Relaxed point defects in ZrMo2O8 (P-31c)

Each is one defect in a periodic cell, named by the atoms that it adds and removes. Nearby atoms may have rearranged, and its site needn't be the most stable one. Unless it was free, the lattice is the bulk crystal's, which may come from another functional.

O in place of one Mo atom (Mo11O49Zr6, charge -2), loosely relaxed in r2SCAN+rVV10:
66
Lattice="-5.0604 -8.7648 0 -10.1207 0 0 0 0 -11.394" pbc="T T T"
Zr -10.075 0 -11.379
Zr -4.996 -2.907 -11.126
O -10.872 -7.331 -10.591
O -8.336 -5.732 -10.572
O -10.95 -4.412 -10.536
O -13.444 -8.755 -10.18
O -5.827 -7.24 -10.205
O -3.196 -2.927 -10.087
O -0.841 -1.393 -10.145
O -5.925 -1.413 -10.03
O -5.878 -4.373 -9.939
Mo -11.736 -8.59 -9.669
Mo -6.822 -5.86 -9.638
Mo -11.583 -3.003 -9.63
O -8.532 -8.239 -9.096
O -12.938 -6.116 -9.061
O -9.083 -3.124 -9.036
O -11.624 -8.375 -7.988
O -7.12 -5.935 -7.97
O -11.584 -3.204 -7.938
Mo -8.526 -8.629 -7.419
Mo -13.332 -5.893 -7.396
Mo -8.666 -2.94 -7.358
O -4.168 -4.389 -7.291
O -6.89 -2.889 -7.259
O -4.261 -1.416 -7.254
O -4.28 -7.24 -6.871
O -1.765 -0.053 -6.876
O -9.298 -1.399 -6.778
O -9.335 -7.36 -6.447
O -11.895 -5.819 -6.393
O -9.282 -4.308 -6.396
Zr -5.173 -3.066 -5.99
Zr -5.215 -8.581 -5.589
Zr -9.987 -5.863 -5.141
O -5.862 -4.35 -4.893
O -3.327 -2.897 -4.939
O -5.935 -1.366 -4.94
O -13.536 -8.707 -4.497
O -10.924 -1.501 -4.5
O -6.041 -7.375 -4.347
O -11.063 -7.383 -4.07
O -11.066 -4.341 -4.098
Mo -1.853 -2.827 -3.958
O -8.588 -5.911 -3.927
Mo -6.807 -0.189 -3.947
O -6.656 -5.838 -3.799
O -3.595 -5.602 -3.461
O -8.117 -2.731 -3.507
O -3.445 -0.391 -3.467
O -6.379 -5.671 -2.632
O -2.203 -2.606 -2.278
O -6.836 -0.652 -2.274
Mo -3.419 -5.782 -1.791
Mo -8.22 -2.805 -1.814
Mo -3.312 -0.154 -1.791
O -11.78 -5.819 -1.464
O -9.162 -7.363 -1.422
O -9.176 -4.27 -1.44
O -6.676 -8.734 -1.226
O -14.259 -7.327 -1.235
O -9.244 -1.491 -1.137
O -6.648 -3.081 -0.985
O -4.195 -4.424 -0.924
O -4.25 -1.376 -0.883
Zr -10.043 -5.815 -0.356

O in place of one Mo atom (Mo11O49Zr6, charge -4), loosely relaxed in r2SCAN+rVV10:
66
Lattice="-5.0604 -8.7648 0 -10.1207 0 0 0 0 -11.394" pbc="T T T"
Zr -5.099 -2.798 -11.009
O -8.454 -5.767 -10.728
O -11.102 -4.29 -10.697
O -10.94 -7.184 -10.549
O -5.96 -7.153 -10.332
O -0.852 -1.39 -10.296
O -13.581 -8.647 -10.17
O -6.088 -1.226 -10.116
O -5.975 -4.324 -9.918
O -3.355 -2.766 -9.857
Mo -6.988 -5.807 -9.745
Mo -11.689 -2.918 -9.731
Mo -11.883 -8.397 -9.65
O -8.69 -8.289 -9.11
O -8.7 -3.506 -9.074
O -12.915 -6.24 -9.032
O -7.295 -6.032 -8.084
O -11.357 -3.197 -8.082
O -11.678 -8.371 -7.955
Mo -8.562 -8.746 -7.46
Mo -13.348 -5.98 -7.356
Mo -8.539 -3.19 -7.378
O -4.373 -1.529 -7.283
O -4.177 -4.464 -7.217
O -1.782 -0.269 -7.099
O -6.773 -3.181 -7.037
O -9.137 -1.593 -7.028
O -4.288 -7.299 -6.83
O -9.251 -7.522 -6.377
O -11.943 -5.874 -6.341
O -9.271 -4.447 -6.342
Zr -5.034 -3.024 -5.938
Zr -0.212 -0.018 -5.642
O -3.172 -2.791 -5.106
Zr -9.888 -5.991 -5.008
O -5.935 -1.403 -4.959
O -10.747 -1.854 -4.643
O -6.198 -7.809 -4.473
O -5.534 -4.249 -4.478
O -8.488 -0.062 -4.511
O -11.165 -7.453 -4.044
O -10.956 -4.477 -3.963
Mo -1.787 -2.99 -3.966
Mo -6.846 -0.273 -3.926
O -8.668 -6.048 -3.701
O -6.219 -5.206 -3.721
O -8.082 -2.78 -3.514
O -3.684 -0.42 -3.478
O -3.278 -4.872 -3.436
O -5.588 -5.512 -2.485
O -2.11 -2.451 -2.352
O -6.858 -0.764 -2.246
Mo -3.713 -5.501 -1.9
Mo -8.213 -2.761 -1.819
Mo -3.399 -0.15 -1.831
O -12.007 -5.85 -1.451
O -9.383 -7.456 -1.398
O -9.244 -4.168 -1.433
O -6.754 -8.627 -1.317
O -14.245 -7.253 -1.301
O -9.249 -1.42 -1.201
O -6.667 -3.114 -0.948
O -4.196 -1.418 -0.849
O -4.009 -4.253 -0.652
Zr -10.263 -5.776 -0.559
Zr -5.034 -8.599 -0.173

O in place of one Mo atom (Mo11O49Zr6, charge +1, atomic moments summing to 0.9 μB), loosely relaxed in r2SCAN+rVV10:
66
Lattice="-5.0604 -8.7648 0 -10.1207 0 0 0 0 -11.394" pbc="T T T"
Zr -5.105 -2.944 -11.014
O -11.023 -4.314 -10.557
O -5.882 -7.2 -10.508
O -10.925 -7.3 -10.372
O -8.422 -5.689 -10.403
O -0.957 -1.448 -10.446
O -13.51 -8.753 -10.324
O -5.941 -1.403 -9.917
O -5.894 -4.418 -9.767
O -3.292 -2.961 -9.792
Mo -11.663 -2.924 -9.726
Mo -11.865 -8.625 -9.616
Mo -6.817 -5.941 -9.648
O -8.246 -8.344 -9.214
O -8.552 -2.915 -9.063
O -13.23 -6.133 -9.034
O -6.956 -6.307 -7.986
O -11.113 -2.984 -7.981
O -11.917 -8.421 -7.929
Mo -8.264 -8.551 -7.521
Mo -9.222 -2.912 -7.498
Mo -13.371 -5.925 -7.346
O -4.17 -1.316 -7.293
O -4.132 -4.377 -7.108
O -6.993 -3.039 -6.871
O -1.6 -0.152 -6.871
O -9.158 -1.37 -6.713
O -9.187 -7.309 -6.619
O -4.221 -7.214 -6.631
O -11.748 -5.778 -6.577
O -9.225 -4.434 -6.538
Zr -4.854 -2.738 -6.084
O -6.653 -3.986 -6.007
Zr -10.08 -5.922 -5.394
Zr -5.181 -8.584 -5.338
O -3.294 -2.932 -4.873
O -5.895 -1.5 -4.838
O -10.906 -1.613 -4.374
O -13.466 -8.745 -4.275
O -6.173 -7.418 -4.333
O -10.941 -7.4 -4.24
O -10.905 -4.436 -4.185
O -7.115 -5.682 -3.979
O -8.444 -6.006 -3.884
Mo -1.773 -2.984 -3.881
Mo -6.694 -0.195 -3.885
O -3.516 -5.293 -3.422
O -8.005 -2.808 -3.434
O -3.614 -0.547 -3.367
O -6.658 -5.262 -2.878
O -2.074 -2.884 -2.204
O -6.55 -0.487 -2.21
Mo -3.413 -5.692 -1.776
Mo -8.264 -2.957 -1.764
Mo -3.374 -0.226 -1.721
O -14.309 -7.289 -1.488
O -11.809 -5.879 -1.373
O -9.269 -4.394 -1.442
O -1.63 -0.067 -1.4
O -9.2 -7.413 -1.321
O -9.21 -1.539 -1.238
O -4.203 -4.46 -0.75
O -6.714 -3.097 -0.85
O -4.102 -1.503 -0.704
Zr -10.059 -5.922 -0.262
Zr -15.103 -8.698 -0.246

O in place of one Mo atom (Mo11O49Zr6, charge -1, atomic moments summing to 0.8 μB), loosely relaxed in r2SCAN+rVV10:
66
Lattice="-5.0604 -8.7648 0 -10.1207 0 0 0 0 -11.394" pbc="T T T"
Zr -5.074 -2.944 -11.119
O -8.376 -5.82 -10.596
O -10.888 -7.358 -10.497
O -10.956 -4.385 -10.531
O -5.829 -7.289 -10.184
O -0.88 -1.451 -10.211
O -8.423 -0.032 -10.209
O -5.932 -4.438 -9.956
O -3.31 -2.971 -10.009
O -5.949 -1.445 -9.97
Mo -11.68 -3.008 -9.663
Mo -11.796 -8.638 -9.64
Mo -6.866 -5.927 -9.649
O -8.394 -8.317 -9.088
O -13.002 -6.086 -9.065
O -8.837 -3.181 -9.059
O -11.769 -8.419 -7.955
O -7.165 -5.971 -7.979
O -11.483 -3.182 -7.976
Mo -8.529 -8.562 -7.395
Mo -13.422 -5.822 -7.427
O -4.16 -4.274 -7.374
Mo -8.6 -2.923 -7.389
O -6.859 -2.781 -7.167
O -4.258 -1.345 -7.166
O -4.411 -7.13 -6.876
O -9.36 -1.357 -6.9
O -9.474 -7.236 -6.651
O -6.89 -8.658 -6.639
O -11.987 -5.771 -6.38
O -9.182 -4.306 -6.408
Zr -5.12 -3.033 -5.947
Zr -5.087 -8.669 -5.69
Zr -10.143 -5.782 -5.325
O -5.765 -4.496 -5.034
O -3.292 -2.869 -4.92
O -5.866 -1.419 -4.806
O -13.454 -8.705 -4.592
O -0.797 -1.347 -4.416
O -10.987 -7.338 -4.169
O -10.983 -4.203 -4.201
O -5.617 -7.253 -4.047
O -8.732 -6.121 -3.933
Mo -1.823 -2.738 -3.934
Mo -6.738 -0.139 -3.945
O -6.289 -6.105 -3.798
O -3.489 -5.586 -3.488
O -8.114 -2.74 -3.487
O -3.418 -0.439 -3.443
O -6.065 -5.668 -2.61
O -2.15 -2.649 -2.251
O -6.787 -0.458 -2.262
Mo -3.498 -5.786 -1.809
Mo -8.316 -2.889 -1.807
Mo -3.379 -0.16 -1.764
O -9.305 -7.398 -1.462
O -9.257 -4.371 -1.494
O -11.885 -5.84 -1.378
O -14.275 -7.372 -1.265
O -6.761 -8.689 -1.187
O -9.317 -1.537 -1.188
O -4.247 -4.404 -0.947
O -6.757 -3.037 -0.937
O -4.262 -1.424 -0.865
Zr -10.116 -5.863 -0.327
Zr -10.101 -0.004 -0.032

O in place of one Mo atom (Mo11O49Zr6, charge -3, atomic moments summing to 0.9 μB), loosely relaxed in r2SCAN+rVV10:
66
Lattice="-5.0604 -8.7648 0 -10.1207 0 0 0 0 -11.394" pbc="T T T"
Zr -5.059 -2.86 -11.131
O -8.366 -5.805 -10.751
O -11.01 -4.28 -10.715
O -10.844 -7.184 -10.567
O -13.455 -8.574 -10.26
O -5.881 -7.146 -10.224
O -10.918 -1.39 -10.154
O -5.982 -1.282 -10.125
O -3.313 -2.783 -9.98
O -5.917 -4.315 -9.92
Mo -11.746 -8.45 -9.712
Mo -6.923 -5.786 -9.706
Mo -11.671 -2.962 -9.723
O -8.711 -8.345 -9.067
O -12.832 -5.999 -9.065
O -8.666 -3.519 -9.086
O -7.272 -5.985 -8.058
O -11.45 -3.291 -8.072
O -11.631 -8.336 -8.018
Mo -13.35 -5.983 -7.408
Mo -8.575 -3.185 -7.384
Mo -3.55 -0.012 -7.406
O -14.371 -7.415 -7.154
O -4.395 -1.582 -7.196
O -4.258 -4.52 -7.117
O -9.272 -1.626 -7.081
O -1.838 -0.269 -7.022
O -6.831 -3.093 -6.942
O -9.291 -7.526 -6.358
O -9.328 -4.458 -6.394
O -11.996 -5.963 -6.324
Zr -5.069 -3.069 -5.894
Zr -5.221 -8.668 -5.731
Zr -9.958 -5.962 -5.033
O -3.239 -2.867 -4.958
O -5.804 -1.46 -4.758
O -5.921 -7.407 -4.68
O -8.384 -0.083 -4.729
O -10.795 -1.603 -4.522
O -5.691 -4.302 -4.4
O -11.061 -4.391 -4.065
O -11.118 -7.49 -4
Mo -1.77 -2.851 -3.933
Mo -6.845 -0.285 -3.915
O -8.727 -5.941 -3.738
O -6.31 -5.272 -3.616
O -3.469 -5.458 -3.519
O -8.129 -2.704 -3.524
O -3.367 -0.373 -3.505
O -5.859 -5.3 -2.395
O -2.114 -2.591 -2.259
O -7.038 -0.68 -2.213
Mo -3.566 -5.699 -1.851
Mo -8.259 -2.688 -1.828
Mo -3.366 -0.129 -1.829
O -9.374 -7.427 -1.482
O -9.228 -4.151 -1.463
O -11.938 -5.877 -1.425
O -4.256 -7.288 -1.345
O -9.369 -1.423 -1.17
O -6.793 -8.646 -1.132
O -4.278 -1.42 -0.993
O -6.735 -3.025 -0.93
O -4.073 -4.316 -0.807
Zr -10.107 -5.756 -0.524
Zr -5.055 -8.669 -0.018

Zr in place of one O atom (Mo12O47Zr7, charge +2), loosely relaxed in r2SCAN+rVV10:
66
Lattice="-5.0604 -8.7648 0 -10.1207 0 0 0 0 -11.394" pbc="T T T"
Zr -5.173 -8.578 -11.168
Zr -4.976 -2.808 -10.955
O -11.127 -4.265 -10.823
O -11.063 -7.288 -10.736
O -8.52 -5.857 -10.614
O -0.947 -1.45 -10.185
O -13.536 -8.679 -10.055
O -6.051 -7.133 -10.053
O -5.863 -4.343 -9.928
O -5.956 -1.342 -9.863
Mo -11.805 -8.515 -9.667
Mo -11.656 -3.045 -9.682
O -3.319 -2.892 -9.658
Mo -7.028 -5.682 -9.621
O -8.728 -8.367 -9.168
O -8.339 -3.566 -9.228
O -12.833 -5.731 -9.057
O -10.91 -3.349 -8.13
O -11.691 -8.062 -8.021
O -7.328 -5.848 -7.957
Mo -8.701 -3.116 -7.603
Mo -8.539 -8.667 -7.513
Mo -13.219 -6.011 -7.42
O -9.156 -1.455 -7.306
O -14.295 -7.416 -7.195
O -1.748 -0.168 -7.152
O -4.369 -1.436 -7.124
O -4.192 -4.631 -6.99
O -6.952 -3.154 -6.79
O -9.234 -7.354 -6.546
O -11.809 -5.885 -6.337
O -9.302 -4.319 -6.254
Zr -4.883 -3.019 -6.031
Zr -5.128 -8.743 -5.929
Zr -10.04 -6.021 -5.206
Zr -7.715 -3.793 -4.901
O -5.89 -7.377 -4.769
O -3.3 -3.08 -4.764
O -10.82 -1.679 -4.834
O -8.366 -0.088 -4.804
O -6.09 -1.916 -4.646
O -8.172 -5.798 -4.352
O -10.864 -7.694 -4.224
O -10.897 -4.471 -4.055
Mo -11.788 -2.917 -3.989
Mo -6.821 -0.364 -3.993
Mo -6.218 -5.77 -3.825
O -4.131 -5.674 -3.388
O -8.357 -2.652 -3.373
O -3.339 -0.472 -3.412
O -1.819 -2.565 -2.337
O -7.067 -0.567 -2.302
O -6.5 -5.299 -2.217
Mo -3.317 -0.071 -1.763
O -11.903 -5.785 -1.692
Mo -3.549 -5.688 -1.712
O -9.273 -7.28 -1.633
Mo -8.301 -2.639 -1.549
O -9.167 -4.134 -1.272
O -6.705 -8.566 -1.174
O -4.183 -7.139 -0.934
O -9.308 -1.363 -0.924
O -4.069 -4.235 -0.839
O -4.15 -1.322 -0.782
O -6.744 -2.795 -0.749
Zr -10.138 -5.838 -0.456

Zr in place of one O atom (Mo12O47Zr7, charge +4), loosely relaxed in r2SCAN+rVV10:
66
Lattice="-5.0604 -8.7648 0 -10.1207 0 0 0 0 -11.394" pbc="T T T"
Zr -5.166 -8.686 -11.364
Zr -5.038 -2.837 -10.795
O -11.154 -4.299 -10.744
O -11.139 -7.312 -10.643
O -8.543 -5.746 -10.576
O -6.002 -7.163 -10.32
O -0.978 -1.488 -10.266
O -13.621 -8.74 -10.088
O -5.974 -4.384 -9.765
Mo -6.998 -5.839 -9.688
O -6.003 -1.363 -9.747
Mo -11.921 -8.545 -9.602
Mo -11.648 -3.037 -9.65
O -3.312 -2.918 -9.565
O -8.505 -8.279 -9.312
O -8.39 -3.266 -9.268
O -12.98 -5.791 -9.069
O -10.81 -3.264 -8.084
O -11.851 -8.071 -7.967
O -7.281 -6.218 -8.023
Mo -8.289 -8.322 -7.633
Mo -8.754 -2.974 -7.645
Mo -13.282 -5.879 -7.403
O -9.062 -1.292 -7.314
O -4.136 -1.1 -7.201
O -4.24 -4.459 -7.095
O -1.567 -0.009 -7.12
O -4.194 -7.25 -6.94
O -6.963 -3.124 -6.846
O -9.27 -7.149 -6.697
O -11.785 -5.67 -6.424
Zr -4.773 -2.694 -6.312
O -9.183 -4.188 -6.211
Zr -15.141 -8.759 -5.829
Zr -10.096 -5.936 -5.314
O -3.254 -2.985 -5.015
Zr -7.558 -3.722 -4.922
O -10.746 -1.69 -4.797
O -5.998 -2.025 -4.739
O -8.239 -0.152 -4.709
O -5.895 -7.524 -4.501
O -10.792 -7.649 -4.377
O -8.069 -5.632 -4.356
O -10.936 -4.469 -4.075
Mo -1.708 -2.917 -4.073
Mo -6.626 -0.382 -4.023
Mo -6.319 -6.014 -3.586
O -3.665 -0.541 -3.372
O -4.406 -5.412 -3.299
O -8.194 -2.692 -3.342
O -2.034 -2.595 -2.441
O -6.757 -0.503 -2.341
O -6.739 -5.879 -1.952
O -11.964 -5.733 -1.69
Mo -3.609 -5.662 -1.674
Mo -3.422 -0.228 -1.719
O -9.31 -7.416 -1.457
Mo -8.292 -2.831 -1.532
O -9.253 -4.268 -1.339
O -1.688 -0.004 -1.301
O -14.261 -7.238 -1.105
O -9.227 -1.467 -0.995
O -6.754 -2.972 -0.7
O -4.198 -1.477 -0.688
O -4.143 -4.406 -0.588
Zr -10.212 -5.929 -0.403

Zr in place of one O atom (Mo12O47Zr7, charge -2), loosely relaxed in r2SCAN+rVV10:
66
Lattice="-5.0604 -8.7648 0 -10.1207 0 0 0 0 -11.394" pbc="T T T"
Zr -10.074 -0.159 -11.369
O -8.185 -6.009 -11.033
Zr -5.021 -3.025 -10.973
O -10.859 -7.413 -10.699
O -10.764 -4.523 -10.512
O -6.026 -4.73 -10.37
O -8.289 -0.134 -10.269
O -5.69 -7.476 -10.061
O -3.188 -3.215 -10.1
O -11.013 -1.559 -10.137
O -5.796 -1.494 -9.868
Mo -11.674 -8.653 -9.721
Mo -11.573 -3.177 -9.631
Mo -6.956 -6.27 -9.521
O -8.311 -7.92 -9.046
O -12.977 -6.002 -9.036
O -8.894 -3.163 -9.019
O -11.611 -8.277 -8.057
O -7.102 -5.711 -7.921
O -11.532 -3.339 -7.93
Mo -8.483 -8.516 -7.38
Mo -13.375 -5.873 -7.378
Mo -8.618 -2.979 -7.33
O -4.21 -1.352 -7.305
O -4.226 -4.366 -7.188
O -6.845 -2.842 -7.067
O -4.326 -7.231 -6.9
O -9.361 -1.461 -6.774
O -6.846 -8.735 -6.736
O -9.367 -7.353 -6.359
O -9.288 -4.374 -6.435
O -11.928 -5.866 -6.33
Zr -5.036 -2.855 -6.043
Zr -5.126 -8.648 -5.579
Zr -10.14 -5.791 -5.19
O -3.27 -2.874 -4.942
O -5.781 -1.224 -4.939
O -13.402 -8.596 -4.675
O -5.826 -4.165 -4.664
O -5.965 -7.281 -4.325
O -10.871 -1.389 -4.313
O -8.379 -5.772 -4.14
O -11.027 -4.238 -4.136
O -11.004 -7.275 -3.955
Mo -6.747 -0.104 -3.959
Mo -6.599 -5.616 -3.937
Mo -1.843 -2.737 -3.858
O -8.148 -2.693 -3.811
O -3.755 -5.774 -3.549
O -3.304 -0.634 -3.402
O -7.046 -0.689 -2.314
O -2.182 -2.769 -2.174
Mo -8.131 -2.589 -2.116
Mo -3.573 -5.855 -1.855
Mo -3.35 -0.226 -1.73
O -9.345 -7.477 -1.629
O -11.948 -5.732 -1.455
O -9.018 -4.34 -1.5
O -14.266 -7.425 -1.241
O -9.44 -1.646 -1.18
O -6.779 -8.616 -1.094
O -4.552 -4.519 -1.094
Zr -7.002 -4.898 -1.042
O -6.614 -2.88 -0.926
O -4.176 -1.462 -0.757
Zr -10.075 -5.811 -0.528

Zr in place of one O atom (Mo12O47Zr7, charge +1, atomic moments summing to 0.9 μB), loosely relaxed in r2SCAN+rVV10:
66
Lattice="-5.0604 -8.7648 0 -10.1207 0 0 0 0 -11.394" pbc="T T T"
Zr -5.196 -8.537 -11.189
Zr -5.005 -2.826 -10.95
O -11.088 -7.287 -10.761
O -11.09 -4.225 -10.839
O -8.528 -5.931 -10.595
O -0.97 -1.404 -10.199
O -13.543 -8.667 -10.077
O -6.057 -7.057 -10.149
O -5.813 -4.345 -9.87
O -5.982 -1.344 -9.868
Mo -11.816 -8.507 -9.682
Mo -11.658 -3.01 -9.702
O -3.325 -2.876 -9.685
Mo -7.061 -5.634 -9.561
O -8.803 -8.358 -9.138
O -8.282 -3.831 -9.148
O -12.773 -5.664 -9.032
O -10.917 -3.279 -8.154
O -11.718 -8.026 -8.04
O -7.248 -6.013 -7.918
Mo -8.715 -3.12 -7.572
Mo -8.547 -8.649 -7.487
Mo -13.194 -6.029 -7.416
O -14.308 -7.418 -7.262
O -9.122 -1.435 -7.239
O -1.744 -0.164 -7.177
O -4.346 -1.426 -7.102
O -4.157 -4.66 -6.943
O -6.85 -3.172 -6.869
O -9.255 -7.372 -6.475
O -11.829 -5.953 -6.275
O -9.417 -4.334 -6.223
Zr -4.932 -3.039 -6.057
Zr -0.049 -0.006 -5.977
Zr -10.039 -5.98 -5.164
Zr -7.776 -3.735 -5.017
O -5.831 -7.372 -4.801
O -3.309 -3.051 -4.762
O -10.839 -1.667 -4.838
O -8.353 -0.022 -4.802
O -6.105 -1.871 -4.676
O -8.106 -5.696 -4.386
O -10.865 -7.676 -4.15
O -10.959 -4.477 -4.012
Mo -1.694 -2.9 -3.982
Mo -6.831 -0.348 -3.974
Mo -6.172 -5.813 -3.801
O -4.071 -5.655 -3.402
O -8.379 -2.638 -3.413
O -3.366 -0.459 -3.426
O -1.866 -2.529 -2.33
O -7.093 -0.601 -2.285
O -6.448 -5.476 -2.155
Mo -3.332 -0.079 -1.772
O -11.898 -5.765 -1.66
Mo -3.537 -5.682 -1.715
O -9.278 -7.28 -1.638
Mo -8.298 -2.627 -1.6
O -9.14 -4.147 -1.306
O -6.714 -8.574 -1.202
O -4.146 -7.165 -0.972
O -9.319 -1.385 -0.924
O -4.075 -4.237 -0.832
O -6.749 -2.824 -0.77
O -4.174 -1.317 -0.785
Zr -10.1 -5.819 -0.447

Zr in place of one Mo atom (Mo11O48Zr7, charge -2), loosely relaxed in r2SCAN+rVV10:
66
Lattice="-5.0604 -8.7648 0 -10.1207 0 0 0 0 -11.394" pbc="T T T"
Zr -5.073 -2.913 -11.052
O -10.991 -7.384 -10.599
O -8.525 -5.79 -10.637
O -11.109 -4.361 -10.565
O -5.958 -7.267 -10.242
O -0.925 -1.449 -10.189
O -8.517 -0.066 -10.079
O -5.999 -4.438 -10.007
O -6.015 -1.397 -9.93
O -3.392 -2.864 -9.816
Mo -7.01 -5.897 -9.738
Mo -11.861 -8.597 -9.618
Mo -11.739 -2.987 -9.621
O -8.513 -8.222 -9.149
O -12.94 -6.11 -9.1
O -8.848 -3.288 -9.125
O -7.274 -5.951 -8.05
O -11.452 -3.199 -7.954
O -11.7 -8.328 -7.939
Mo -8.417 -8.583 -7.474
Mo -8.517 -3.022 -7.465
Mo -13.239 -5.907 -7.419
O -4.076 -4.408 -7.255
O -6.741 -2.908 -7.318
O -4.148 -1.377 -7.245
O -9.171 -1.448 -6.988
O -1.64 -0.042 -7.02
O -14.272 -7.253 -6.861
O -9.226 -7.348 -6.464
O -11.743 -5.787 -6.488
O -9.167 -4.323 -6.421
Zr -5.054 -2.977 -6.076
Zr -5.063 -8.737 -5.717
Zr -9.931 -5.841 -5.199
O -5.891 -4.292 -4.957
O -5.844 -1.378 -4.964
O -3.295 -2.939 -4.923
O -10.856 -1.596 -4.614
O -5.927 -7.481 -4.533
O -8.387 -0.031 -4.536
O -10.995 -7.335 -4.178
O -11.007 -4.406 -4.104
O -8.401 -5.853 -4.011
Mo -1.791 -2.878 -3.975
Mo -6.701 -0.163 -3.986
Zr -6.444 -5.763 -3.791
O -3.768 -5.583 -3.478
O -8.031 -2.842 -3.402
O -3.522 -0.405 -3.416
O -2.095 -2.592 -2.318
O -6.667 -0.556 -2.321
O -5.824 -5.704 -1.898
Mo -3.863 -5.741 -1.766
Mo -8.347 -2.877 -1.728
Mo -3.433 -0.102 -1.744
O -9.339 -7.319 -1.494
O -9.327 -4.34 -1.459
O -12.109 -5.811 -1.417
O -6.793 -8.659 -1.212
O -9.357 -1.498 -1.205
O -14.156 -7.456 -1.144
O -4.024 -4.194 -0.803
O -6.812 -3.003 -0.827
O -4.279 -1.349 -0.787
Zr -10.384 -5.838 -0.443
Zr -5.082 -8.734 -0.004

Zr in place of one Mo atom (Mo11O48Zr7, charge -1, atomic moments summing to 0.8 μB), loosely relaxed in r2SCAN+rVV10:
66
Lattice="-5.0604 -8.7648 0 -10.1207 0 0 0 0 -11.394" pbc="T T T"
Zr -5.109 -8.763 -11.344
Zr -5.102 -2.877 -11.06
O -10.98 -7.363 -10.62
O -8.477 -5.783 -10.634
O -11.081 -4.391 -10.571
O -5.937 -7.275 -10.172
O -0.955 -1.465 -10.192
O -8.52 -0.02 -10.077
O -5.973 -4.422 -9.988
O -6.052 -1.389 -9.982
O -3.393 -2.936 -9.885
Mo -6.962 -5.883 -9.701
Mo -11.86 -8.568 -9.63
Mo -11.747 -3.026 -9.636
O -8.526 -8.203 -9.143
O -12.929 -6.124 -9.1
O -8.861 -3.292 -9.117
O -11.674 -8.344 -7.954
O -7.246 -5.921 -8.022
O -11.502 -3.221 -7.967
Mo -8.426 -8.58 -7.474
Mo -8.521 -3.024 -7.461
Mo -13.254 -5.903 -7.423
O -4.089 -4.402 -7.264
O -6.745 -2.907 -7.311
O -4.142 -1.388 -7.256
O -9.177 -1.447 -6.994
O -1.646 -0.022 -7.025
O -14.291 -7.243 -6.862
O -9.234 -7.348 -6.459
O -11.77 -5.796 -6.475
O -9.189 -4.317 -6.416
Zr -5.054 -2.967 -6.086
Zr -5.065 -8.746 -5.735
Zr -9.952 -5.841 -5.208
O -5.925 -4.318 -4.977
O -5.85 -1.379 -4.964
O -3.323 -2.967 -4.889
O -10.873 -1.6 -4.639
O -5.957 -7.478 -4.524
O -8.397 -0.009 -4.541
O -10.996 -7.342 -4.162
O -11.035 -4.412 -4.099
O -8.383 -5.837 -4.035
Mo -1.799 -2.875 -3.974
Mo -6.713 -0.166 -3.988
Zr -6.441 -5.765 -3.804
O -3.898 -5.625 -3.422
O -8.088 -2.787 -3.444
O -3.495 -0.418 -3.43
O -2.082 -2.584 -2.309
O -6.691 -0.571 -2.321
Mo -8.334 -2.837 -1.762
Mo -3.399 -0.116 -1.761
O -5.964 -5.755 -1.711
Mo -3.666 -5.751 -1.721
O -9.307 -7.331 -1.509
O -11.998 -5.796 -1.486
O -9.305 -4.303 -1.474
O -6.762 -8.625 -1.23
O -9.314 -1.461 -1.168
O -14.216 -7.382 -1.094
O -4.109 -4.245 -0.859
O -6.767 -3.063 -0.924
O -4.24 -1.361 -0.792
Zr -10.224 -5.836 -0.394

Zr in place of one Mo atom (Mo11O48Zr7, charge -3, atomic moments summing to 0.9 μB), loosely relaxed in r2SCAN+rVV10:
66
Lattice="-5.0604 -8.7648 0 -10.1207 0 0 0 0 -11.394" pbc="T T T"
Zr -5.034 -2.951 -11.08
O -11.013 -7.395 -10.616
O -8.52 -5.798 -10.645
O -11.103 -4.341 -10.578
O -5.975 -7.273 -10.209
O -0.949 -1.433 -10.186
O -8.499 -0.055 -10.06
O -6.003 -4.437 -9.988
O -6.005 -1.422 -9.917
O -3.386 -2.879 -9.793
Mo -7.016 -5.892 -9.732
Mo -11.837 -8.62 -9.612
Mo -11.731 -2.983 -9.611
O -8.563 -8.244 -9.148
O -12.933 -6.061 -9.089
O -8.84 -3.292 -9.124
O -7.311 -5.96 -8.042
O -11.688 -8.306 -7.932
O -11.437 -3.197 -7.937
Mo -8.417 -8.58 -7.476
Mo -8.515 -3.027 -7.465
Mo -13.23 -5.902 -7.408
O -6.739 -2.91 -7.312
O -4.077 -4.41 -7.221
O -4.127 -1.376 -7.212
O -1.628 -0.032 -7.056
O -9.156 -1.451 -6.991
O -14.27 -7.253 -6.861
O -11.738 -5.782 -6.479
O -9.219 -7.354 -6.447
O -9.164 -4.318 -6.406
Zr -5.061 -2.978 -6.062
Zr -5.071 -8.735 -5.727
Zr -9.917 -5.843 -5.189
O -5.921 -4.27 -4.955
O -5.85 -1.367 -4.966
O -3.313 -2.953 -4.89
O -10.858 -1.617 -4.648
O -5.968 -7.52 -4.547
O -8.401 -0.032 -4.533
O -11.004 -7.339 -4.192
O -11.012 -4.413 -4.11
O -8.393 -5.851 -4.017
Mo -1.79 -2.885 -3.973
Mo -6.714 -0.16 -3.985
Zr -6.416 -5.771 -3.777
O -3.819 -5.652 -3.576
O -8.038 -2.793 -3.41
O -3.513 -0.447 -3.411
O -2.054 -2.6 -2.311
O -6.657 -0.537 -2.318
O -5.889 -5.673 -1.92
Mo -3.853 -5.74 -1.85
Mo -8.339 -2.872 -1.727
Mo -3.425 -0.099 -1.738
O -9.326 -7.312 -1.512
O -12.066 -5.805 -1.46
O -9.315 -4.336 -1.468
O -6.788 -8.661 -1.217
O -9.346 -1.503 -1.175
O -14.196 -7.437 -1.106
O -4.031 -4.187 -0.818
O -6.805 -2.978 -0.828
O -4.253 -1.328 -0.744
Zr -10.408 -5.838 -0.465
Zr -5.059 -8.718 -0.002
